Relaxed surfaces of PdMn3P4 (P21/m)

Miller indices refer to the conventional cell with roughly a = 10.7 Å, b = 3.3 Å, c = 5.9 Å, beta = 90.1°. A slab's termination, or an adsorbate's site, needn't be the most stable one. Unless it was free, the lattice is the bulk crystal's, which may come from another functional.

A (100) slab (12 Mn, 16 P and 4 Pd atoms, net moment 0.2 μB), relaxed in r2SCAN:
32
Lattice="3.2709 0 0 0 11.7864 0 0 0 25.0704" pbc="T T F"
Pd 2.453 10.472 7.289
Pd 0.818 1.11 7.404
P 0.818 9.097 8.215
P 0.818 3.326 8.327
P 2.453 0.413 8.909
P 2.453 6.215 9.058
Mn 2.453 4.061 9.817
Mn 0.818 7.608 9.878
Mn 2.453 9.973 9.875
Mn 0.818 1.775 10.03
P 0.818 5.431 10.865
P 0.818 11.322 10.924
P 2.453 8.332 11.515
P 2.453 2.545 11.588
Mn 0.818 6.982 12.52
Mn 2.453 10.547 12.518
Mn 0.818 1.15 12.552
Mn 2.453 4.715 12.551
P 0.818 9.152 13.482
P 0.818 3.365 13.556
P 2.453 0.375 14.147
P 2.453 6.265 14.205
Mn 2.453 9.922 15.04
Mn 0.818 1.723 15.196
Mn 2.453 4.089 15.193
Mn 0.818 7.636 15.253
P 0.818 5.482 16.012
P 0.818 11.284 16.162
P 2.453 8.371 16.743
P 2.453 2.6 16.855
Pd 2.453 10.587 17.667
Pd 0.818 1.225 17.781

A (100) slab (12 Mn, 16 P and 4 Pd atoms), relaxed in r2SCAN with the first 14 atoms held:
32
Lattice="3.2709 0 0 0 11.7864 0 0 0 23.763" pbc="T T F"
Mn 2.453 4.066 9.891
Mn 2.453 9.959 9.891
Mn 0.818 1.739 9.962
Mn 0.818 7.632 9.962
P 0.818 5.414 10.91
P 0.818 11.307 10.91
P 2.453 2.49 11.542
P 2.453 8.383 11.542
Mn 0.818 1.122 12.526
Mn 2.453 4.682 12.545
Mn 0.818 7.015 12.526
Mn 2.453 10.575 12.545
P 0.818 3.314 13.528
P 0.818 9.207 13.528
Pd 0.818 0.982 7.323
Pd 2.453 4.515 7.264
Pd 0.818 6.875 7.323
Pd 2.453 10.409 7.264
P 0.818 3.161 8.165
P 0.818 9.054 8.165
P 2.453 0.366 8.893
P 2.453 6.259 8.893
P 2.453 0.359 14.187
P 2.453 6.252 14.187
Mn 2.453 4.062 15.147
Mn 2.453 9.955 15.147
Mn 0.818 1.75 15.254
Mn 0.818 7.643 15.254
P 0.818 5.46 16.008
P 0.818 11.354 16.008
P 2.453 2.459 16.722
P 2.453 8.352 16.722

A (011) slab (48 Mn, 64 P and 16 Pd atoms), relaxed in r2SCAN:
128
Lattice="12.6511 0 0 5.4972 11.4253 0 0 0 24.734" pbc="T T F"
P 8.589 4.291 7.037
P 5.012 10.003 7.037
P 4.348 1.572 7.122
P 14.526 4.028 7.127
P 13.422 7.284 7.122
P 10.949 9.74 7.127
P 9.815 1.024 7.191
P 6.238 6.736 7.191
Mn 4.017 3.752 8.002
Mn 12.695 5.224 7.978
Mn 13.092 9.465 8.002
Mn 9.118 10.936 7.978
Pd 12.158 0.881 8.051
Mn 8.087 2.333 8.07
Pd 8.581 6.594 8.051
Mn 4.51 8.046 8.07
Mn 2.222 1.911 8.196
Pd 10.594 3.282 8.186
Mn 11.296 7.623 8.196
Pd 7.017 8.995 8.186
Mn 6.073 0.405 8.256
Mn 6.659 4.691 8.273
Mn 15.147 6.117 8.256
Mn 15.733 10.404 8.273
P 12.944 3.047 8.745
P 9.367 8.76 8.745
P 10.6 5.573 8.839
P 7.023 11.286 8.839
P 8.296 0.124 8.866
P 5.899 2.615 8.883
P 4.719 5.837 8.866
P 14.973 8.328 8.883
P 9.041 2.393 10.121
P 3.394 2.811 10.066
P 13.742 5.405 10.054
P 7.709 5.558 10.061
P 5.464 8.105 10.121
P 12.468 8.524 10.066
P 10.165 11.117 10.054
P 16.783 11.271 10.061
Mn 2.706 0.762 10.764
Mn 7.165 3.533 10.848
Mn 3.186 5.021 10.84
Mn 11.78 6.475 10.764
Mn 16.239 9.246 10.848
Mn 12.26 10.734 10.84
Pd 11.345 2.16 10.879
Pd 7.768 7.872 10.879
Mn 13.932 3.218 11.018
Mn 10.355 8.931 11.018
Mn 9.306 0.25 11.099
Mn 5.279 1.713 11.106
Pd 9.751 4.598 11.061
Mn 5.73 5.963 11.099
Mn 14.354 7.426 11.106
Pd 6.174 10.31 11.061
P 0.75 1.194 11.827
P 5.039 3.92 11.838
P 12.085 4.382 11.781
P 9.824 6.906 11.827
P 14.113 9.633 11.838
P 8.508 10.095 11.781
P 7.405 1.379 11.87
P 3.828 7.092 11.87
P 3.749 0.968 12.864
P 10.404 1.153 12.907
P 2.538 4.14 12.896
P 12.823 6.681 12.864
P 6.827 6.866 12.907
P 11.613 9.852 12.896
P 8.143 3.678 12.953
P 4.566 9.39 12.953
Mn 5.874 0.634 13.628
Mn 1.848 2.097 13.635
Mn 14.949 6.347 13.628
Mn 10.922 7.81 13.635
Pd 10.477 3.462 13.674
Mn 6.296 4.842 13.716
Pd 6.9 9.175 13.674
Mn 15.37 10.554 13.716
Pd 12.461 0.188 13.855
Mn 4.391 3.039 13.894
Mn 13.063 4.527 13.886
Pd 8.884 5.9 13.855
Mn 13.465 8.751 13.894
Mn 9.486 10.239 13.886
Mn 8.448 1.585 13.97
Mn 4.871 7.298 13.97
P 11.187 5.667 14.613
P 7.61 11.38 14.613
P 12.519 2.502 14.673
P 6.486 2.655 14.68
P 4.183 5.249 14.668
P 8.942 8.214 14.673
P 15.56 8.368 14.68
P 13.257 10.961 14.668
P 2.858 2.223 15.868
P 9.628 2.487 15.895
P 14.329 5.445 15.851
P 11.932 7.936 15.868
P 6.051 8.2 15.895
P 10.752 11.157 15.851
P 7.285 5.013 15.989
P 16.359 10.725 15.989
Mn 8.932 0.437 16.538
Mn 5.081 1.943 16.478
Mn 13.569 3.369 16.461
Pd 9.634 4.778 16.548
Mn 5.355 6.149 16.538
Mn 14.155 7.655 16.478
Mn 9.992 9.081 16.461
Pd 6.057 10.49 16.548
Mn 3.067 0.014 16.664
Pd 11.647 1.466 16.683
Mn 3.56 4.308 16.732
Mn 12.141 5.727 16.664
Pd 8.07 7.179 16.683
Mn 12.634 10.02 16.732
Mn 7.533 2.836 16.757
Mn 16.607 8.549 16.757
P 1.339 1.324 17.543
P 10.413 7.036 17.543
P 6.806 0.776 17.612
P 5.702 4.032 17.607
P 3.229 6.488 17.612
P 14.776 9.745 17.607
P 11.639 3.769 17.697
P 8.062 9.482 17.697

A (20-1) slab (36 Mn, 48 P and 12 Pd atoms), relaxed in r2SCAN:
96
Lattice="3.2709 0 0 0 31.8238 0 0 0 25.2819" pbc="T T F"
P 2.453 11.227 7.106
P 2.453 27.139 7.106
P 2.453 3.271 7.242
P 2.453 19.183 7.242
P 2.453 14.669 7.39
P 2.453 30.58 7.39
Mn 0.818 12.907 7.476
Mn 0.818 28.819 7.476
P 2.453 6.639 7.685
P 2.453 22.55 7.685
Mn 0.818 4.859 7.82
Mn 2.453 8.946 7.841
Mn 0.818 20.771 7.82
Mn 2.453 24.858 7.841
Pd 2.453 1.018 8.032
Pd 2.453 16.93 8.032
Mn 0.818 7.071 9.436
Pd 0.818 14.97 9.435
Mn 0.818 22.983 9.436
Pd 0.818 30.882 9.435
Mn 2.453 11.057 9.451
Mn 2.453 26.969 9.451
Mn 2.453 3.212 9.562
P 0.818 9.375 9.642
Mn 2.453 19.124 9.562
P 0.818 25.287 9.642
P 0.818 1.552 9.754
P 0.818 17.464 9.754
P 0.818 12.602 9.866
P 0.818 28.514 9.866
P 0.818 4.809 10.209
P 0.818 20.721 10.209
P 2.453 6.734 11.129
P 2.453 22.646 11.129
P 2.453 14.936 11.244
P 2.453 30.848 11.244
P 2.453 10.047 11.638
P 2.453 25.959 11.638
P 2.453 2.182 11.733
P 2.453 18.094 11.733
Mn 0.818 8.377 11.787
Pd 2.453 12.508 11.801
Mn 0.818 24.289 11.787
Pd 2.453 28.42 11.801
Mn 0.818 0.507 11.867
Mn 2.453 4.45 11.858
Mn 0.818 16.418 11.867
Mn 2.453 20.362 11.858
Mn 0.818 2.753 13.424
Mn 2.453 6.697 13.415
Mn 0.818 18.665 13.424
Mn 2.453 22.609 13.415
P 0.818 5.022 13.549
Pd 0.818 10.607 13.481
Mn 2.453 14.738 13.495
P 0.818 20.934 13.549
Pd 0.818 26.519 13.481
Mn 2.453 30.65 13.495
P 0.818 13.069 13.644
P 0.818 28.98 13.644
P 0.818 8.18 14.038
P 0.818 24.092 14.038
P 0.818 0.469 14.153
P 0.818 16.381 14.153
P 2.453 2.394 15.073
P 2.453 18.306 15.073
P 2.453 10.513 15.416
P 2.453 26.425 15.416
P 2.453 5.652 15.528
P 2.453 21.564 15.528
P 2.453 13.74 15.64
P 2.453 29.652 15.64
Mn 0.818 3.992 15.72
Mn 0.818 19.904 15.72
Mn 2.453 0.133 15.846
Pd 2.453 8.146 15.847
Mn 0.818 12.058 15.831
Mn 2.453 16.045 15.846
Pd 2.453 24.058 15.847
Mn 0.818 27.97 15.831
Pd 0.818 6.186 17.25
Pd 0.818 22.098 17.25
Mn 0.818 14.17 17.441
Mn 0.818 30.081 17.441
Mn 2.453 2.344 17.461
Mn 2.453 18.256 17.461
P 0.818 0.565 17.597
P 0.818 16.477 17.597
Mn 2.453 10.208 17.806
Mn 2.453 26.12 17.806
P 0.818 8.447 17.892
P 0.818 24.359 17.892
P 0.818 3.933 18.039
P 0.818 19.844 18.039
P 0.818 11.888 18.176
P 0.818 27.8 18.176

A (30-1) slab (24 Mn, 32 P and 8 Pd atoms, net moment 0.2 μB), relaxed in r2SCAN with the first 28 atoms held:
64
Lattice="3.2709 0 0 0 20.6515 0 0 0 27.8741" pbc="T T F"
Pd 0.818 3.977 11.481
P 2.453 16.23 11.512
P 0.818 1.469 11.555
Mn 2.453 13.836 11.793
P 0.818 6.35 12.252
Mn 2.453 7.995 12.341
Mn 0.818 17.693 12.473
P 2.453 19.338 12.562
Mn 0.818 11.852 13.021
Pd 2.453 1.06 13.333
P 2.453 3.568 13.26
P 0.818 9.458 13.302
P 0.818 14.059 13.57
Mn 2.453 15.741 13.741
Mn 0.818 4.911 14.133
P 2.453 6.593 14.304
Pd 0.818 19.592 14.541
P 2.453 11.193 14.572
P 0.818 17.084 14.614
Mn 2.453 8.8 14.853
P 0.818 1.314 15.312
Mn 2.453 2.959 15.401
Mn 0.818 12.656 15.533
P 2.453 14.301 15.622
Mn 0.818 6.815 16.081
P 2.453 19.183 16.32
P 0.818 4.422 16.362
Pd 2.453 16.675 16.393
P 2.453 13.565 7.01
Pd 2.453 11.188 7.348
Mn 0.818 15.032 7.853
P 2.453 16.794 8.112
P 2.453 0.719 8.458
Pd 0.818 9.049 8.553
Mn 2.453 19.006 8.72
P 0.818 11.326 9.009
Mn 0.818 2.238 9.253
Mn 2.453 13.047 9.302
P 2.453 3.969 9.448
Mn 0.818 16.866 9.909
P 2.453 8.391 10.075
P 0.818 14.515 10.241
Pd 2.453 6.085 10.446
P 0.818 19.074 10.551
Mn 2.453 0.104 10.718
Mn 0.818 9.942 11.066
P 2.453 11.612 11.252
P 0.818 9.046 16.667
Mn 2.453 10.776 16.858
Mn 0.818 20.542 17.155
P 2.453 1.569 17.328
Pd 0.818 14.52 17.422
P 2.453 6.186 17.656
P 0.818 12.157 17.758
Mn 2.453 3.783 17.958
P 0.818 16.646 18.414
Mn 0.818 7.696 18.647
Mn 2.453 18.385 18.621
P 2.453 9.338 18.653
Mn 0.818 1.617 19.168
P 0.818 19.903 19.412
P 0.818 3.842 19.755
Mn 2.453 5.605 19.993
P 0.818 7.04 20.826
